Relaxed surfaces of Ag6MgF12 (R-3)

Miller indices refer to the conventional cell with roughly a = 10.3 Å, c = 9.2 Å. A slab's termination, or an adsorbate's site, needn't be the most stable one. Unless it was free, the lattice is the bulk crystal's, which may come from another functional.

A (01-12) slab (18 Ag, 36 F and 3 Mg atoms, net moment 12 μB), relaxed in r2SCAN with the first 19 atoms held:
57
Lattice="6.5739 0 0 0 10.1063 0 0 0 27.302" pbc="T T F"
Ag 6.137 4.31 11.922
F 1.026 8.799 12.039
F 3.596 3.91 12.139
F 2.832 6.694 12.535
Ag 5.194 7.79 12.604
F 6.053 2.314 12.841
Ag 4.051 1.573 13.197
F 1.938 1.006 13.417
F 1.074 4.556 13.447
Mg 2.99 5.053 13.651
F 4.907 5.55 13.855
F 4.043 9.1 13.885
Ag 1.929 8.533 14.105
F 6.501 7.793 14.461
Ag 0.787 2.316 14.698
F 3.149 3.413 14.767
F 2.385 6.197 15.164
F 4.955 1.308 15.263
Ag 6.417 5.796 15.38
F 0.333 1.089 7.434
F 4.877 8.933 8.175
Ag 0.377 9.309 8.267
F 4.005 1.741 8.59
Ag 6.066 2.52 8.702
F 0.494 7.362 9.019
F 2.245 9.532 9.198
Ag 4.92 6.653 9.267
F 2.905 5.757 9.606
Mg 4.053 10.088 9.613
F 5.302 4.251 9.699
Ag 3.205 3.454 9.96
F 1.19 2.718 10.092
F 5.859 0.481 10.168
Ag 1.869 7.233 10.72
F 4.174 8.441 10.78
F 3.378 1.094 11.142
Ag 1.109 0.777 11.259
F 6.226 6.366 11.413
F 6.328 3.74 15.889
Ag 4.871 9.33 16.043
F 2.602 9.012 16.16
F 1.807 1.665 16.522
Ag 4.111 2.873 16.582
F 0.121 9.626 17.134
F 4.79 7.389 17.21
Ag 2.776 6.652 17.342
F 0.678 5.855 17.603
Mg 1.927 0.018 17.689
F 3.076 4.349 17.696
Ag 1.061 3.453 18.035
F 3.735 0.574 18.104
F 5.487 2.745 18.283
Ag 6.489 7.587 18.6
F 1.975 8.365 18.712
Ag 5.603 0.798 19.035
F 1.103 1.173 19.127
F 5.647 9.018 19.868

A (12-32) slab (24 Ag, 48 F and 4 Mg atoms, net moment 12 μB), relaxed in r2SCAN with the first 30 atoms held:
76
Lattice="8.4098 0 0 -1.8675 11.9107 0 0 0 24.598" pbc="T T F"
F 0.715 0.098 10.485
F 3.362 0.688 10.492
Ag 6.305 8.033 10.647
F 4.75 9.536 10.582
F 3.325 3.465 10.967
F -0.518 6.541 10.957
Mg 0.47 10.959 10.962
F 6.467 0.471 11.342
Ag 4.912 1.974 11.277
F -0.555 9.318 11.432
F 2.092 9.909 11.439
F 0.691 2.805 11.809
F 5.024 6.09 11.765
Ag 7.227 4.704 11.886
Ag 1.207 7.536 12.05
Ag 3.938 10.094 12.548
Ag 8.195 1.015 12.712
F 6.321 2.914 12.789
F 0.121 11.54 12.833
F 3.053 7.721 13.159
F 5.7 8.311 13.166
Ag 2.1 3.745 13.321
F 0.545 5.248 13.256
F 3.687 2.254 13.631
Mg 4.675 6.671 13.636
F 5.663 11.088 13.641
F 0.395 8.094 14.016
Ag -1.16 9.597 13.951
F 3.65 5.031 14.106
F 6.297 5.621 14.113
F 6.955 7.804 6.876
Ag 5.888 6.038 7.157
F 5.24 4.072 7.376
F -0.666 4.753 7.839
F 1.396 8.107 7.802
Ag -0.359 9.179 7.885
F 2.497 1.785 8.029
F 6.443 10.385 8.053
Ag 3.956 0.364 8.191
Mg 6.622 3.262 8.436
F 3.619 10.86 8.381
F 5.648 1.616 8.643
F 2.645 4.724 8.655
Ag 0.805 5.954 8.807
F -0.267 2.188 8.903
F 0.773 10.549 8.976
F 4.962 7.054 9.111
Ag 3.071 8.844 9.163
Ag 5.439 11.688 9.37
Ag 1.619 2.492 9.824
Ag 3.998 5.323 10.077
F 6.11 3.962 10.15
F 2.15 7.048 10.218
F 0.902 1.757 14.448
F 2.995 10.582 14.38
Ag 3.014 0.396 14.521
Ag 5.393 3.227 14.773
Ag -0.294 5.941 15.228
Ag 2.074 8.786 15.435
F 0.183 10.576 15.487
F 4.372 7.08 15.622
F 7.279 3.531 15.695
Ag 4.34 11.676 15.791
F 4.367 0.995 15.943
F 1.365 4.102 15.955
Mg 0.391 2.456 16.162
F 1.526 6.77 16.217
Ag 3.056 5.354 16.406
F 7.112 7.245 16.545
F 4.516 3.933 16.569
Ag 5.503 8.45 16.713
F 7.678 0.966 16.759
F 3.749 9.522 16.796
F 1.772 1.647 17.222
Ag -0.743 11.592 17.441
F 6.599 9.826 17.722

A (10-14) slab (30 Ag, 60 F and 5 Mg atoms, net moment 20 μB), relaxed in r2SCAN with the first 37 atoms held:
95
Lattice="10.1063 0 0 0 12.0562 0 0 0 26.0865" pbc="T T F"
Ag 8.533 7.283 11.217
F 3.745 10.156 11.159
Ag 2.316 8.529 11.54
F 0.497 1.317 11.61
F 3.91 4.728 11.564
F 7.367 11.843 11.597
F 1.006 6.816 11.723
Ag 5.796 9.686 11.664
F 6.694 5.561 11.781
F 8.466 3.234 12.107
F 4.047 1.979 12.166
Ag 9.363 11.166 12.224
Ag 2.737 0.267 12.348
F 1.143 4.067 12.324
F 4.556 7.478 12.278
F 7.793 9.009 12.291
Ag 6.626 1.513 12.671
F 1.308 10.695 12.729
Mg 0 2.605 13.043
Ag 3.48 3.698 13.415
F 8.799 6.572 13.357
Ag 7.369 4.944 13.738
F 8.963 1.144 13.763
F 2.314 8.258 13.795
F 5.55 9.788 13.808
F 6.059 3.232 13.921
Ag 0.743 6.101 13.862
F 1.64 1.977 13.979
F 3.413 11.705 14.306
Ag 4.31 7.581 14.423
F 9.1 10.451 14.364
F 6.197 0.483 14.522
F 9.609 3.894 14.476
F 2.74 5.424 14.49
Ag 7.79 8.738 14.546
F 6.361 7.11 14.927
Ag 1.573 9.984 14.87
F 7.348 7.531 7.297
F 0.675 8.596 7.363
Ag 9.24 6.774 7.884
F 3.971 9.116 7.885
F 8.283 10.584 7.896
F 1.261 11.44 8.096
Ag 2.458 7.688 8.21
Ag 6.627 9.117 8.363
F 1.103 6.085 8.548
Mg 10.081 9.992 8.661
Ag 3.382 10.923 8.887
F 9 1.878 9.044
Ag 7.513 0.268 9.228
F 5.776 10.866 9.249
Ag 0.862 1.237 9.405
F 2.001 3.291 9.442
F 5.65 4.698 9.489
F 8.964 8.565 9.518
F 3.483 6.699 9.773
F 1.526 9.36 9.751
F 2.927 0.753 9.879
Ag 4.178 2.892 9.937
F 8.849 5.482 9.928
F 6.086 7.818 10.115
F 9.628 11.264 10.106
Ag 7.553 3.822 10.191
F 6.342 2.047 10.263
Ag 1.416 5.051 10.453
Mg 5.083 6.189 10.805
Mg 5.023 11.078 15.282
Ag 8.69 0.16 15.633
F 3.764 3.164 15.824
Ag 2.554 1.389 15.896
F 0.478 6.003 15.981
F 4.021 9.449 15.972
Ag 5.929 2.319 16.149
F 7.179 4.458 16.207
F 1.257 11.785 16.159
F 8.58 7.907 16.336
F 6.623 10.568 16.314
F 4.456 0.513 16.597
F 8.105 1.92 16.645
F 1.143 8.702 16.569
Ag 9.244 3.974 16.681
F 4.331 6.401 16.838
Ag 2.594 4.943 16.859
F 1.106 3.333 17.043
Ag 6.724 6.344 17.2
Mg 0.025 7.275 17.425
F 9.004 11.182 17.539
Ag 3.48 8.15 17.724
Ag 7.649 9.579 17.877
F 8.846 5.827 17.99
F 1.823 6.683 18.19
F 6.135 8.151 18.202
Ag 0.866 10.493 18.203
F 9.431 8.671 18.723
F 2.758 9.736 18.789
